Relaxed structures: Fm-3m Pt(110) on Fm-3m Rh2P(110)

2 cells of Pt(110) on 1 of Rh2P(110), with [001] along [1-10]; the film is strained by −1.2% and −1.2% in the plane and +2.2% along its normal. The learned potential PET-MAD placed the film on the substrate, for up to three pairs of terminations. DFT then relaxed up to 6 Å on each side of the interface, with the rest of the substrate held and the rest of the film rigid, and the same atoms of each slab alone.

The interface (P6Pt18Rh12), relaxed in r2SCAN+rVV10:
36
Lattice="3.8877 0 0 0 5.498 0 0 0 35.84" pbc="T T F"
Rh 0 1.377 6.58
P 1.946 2.751 6.606
Rh 0 4.121 6.58
P 0 0.001 8.448
Rh 1.944 1.369 8.492
Rh 1.943 4.13 8.492
Rh 0 1.372 10.403
P 1.944 2.75 10.411
Rh 0.001 4.125 10.403
P 0 0 12.348
Rh 1.944 1.375 12.344
Rh 1.944 4.124 12.345
Rh 0 1.381 14.277
P 1.944 2.748 14.313
Rh 0 4.116 14.279
P 0 0 16.169
Rh 1.944 1.372 16.21
Rh 1.944 4.117 16.213
Pt 0 1.418 18.089
Pt 0 4.117 18.097
Pt 1.944 0.019 19.501
Pt 1.944 2.766 19.464
Pt 0 1.396 20.91
Pt 0 4.142 20.912
Pt 1.944 0.021 22.333
Pt 1.944 2.77 22.31
Pt 0 1.395 23.734
Pt 0 4.144 23.734
Pt 1.943 0.02 25.13
Pt 1.943 2.769 25.13
Pt 0 1.394 26.551
Pt 0 4.143 26.551
Pt 1.947 0.018 28.052
Pt 1.947 2.767 28.052
Pt 0.004 1.391 29.282
Pt 0.004 4.14 29.282

The strained slab of Fm-3m Pt(110) alone (Pt18), relaxed in r2SCAN+rVV10:
18
Lattice="3.8877 0 0 0 5.498 0 0 0 25.6" pbc="T T F"
Pt 0.004 1.392 7.287
Pt 0.004 4.142 7.287
Pt 1.947 0.019 8.521
Pt 1.947 2.768 8.519
Pt 0.002 1.395 10.009
Pt 0.002 4.143 10.009
Pt 1.946 0.021 11.401
Pt 1.946 2.769 11.4
Pt 0.002 1.395 12.806
Pt 0.002 4.144 12.806
Pt 1.945 0.02 14.202
Pt 1.945 2.769 14.202
Pt 0.002 1.394 15.624
Pt 0.002 4.143 15.624
Pt 1.949 0.018 17.125
Pt 1.949 2.767 17.125
Pt 0.006 1.391 18.355
Pt 0.006 4.14 18.355
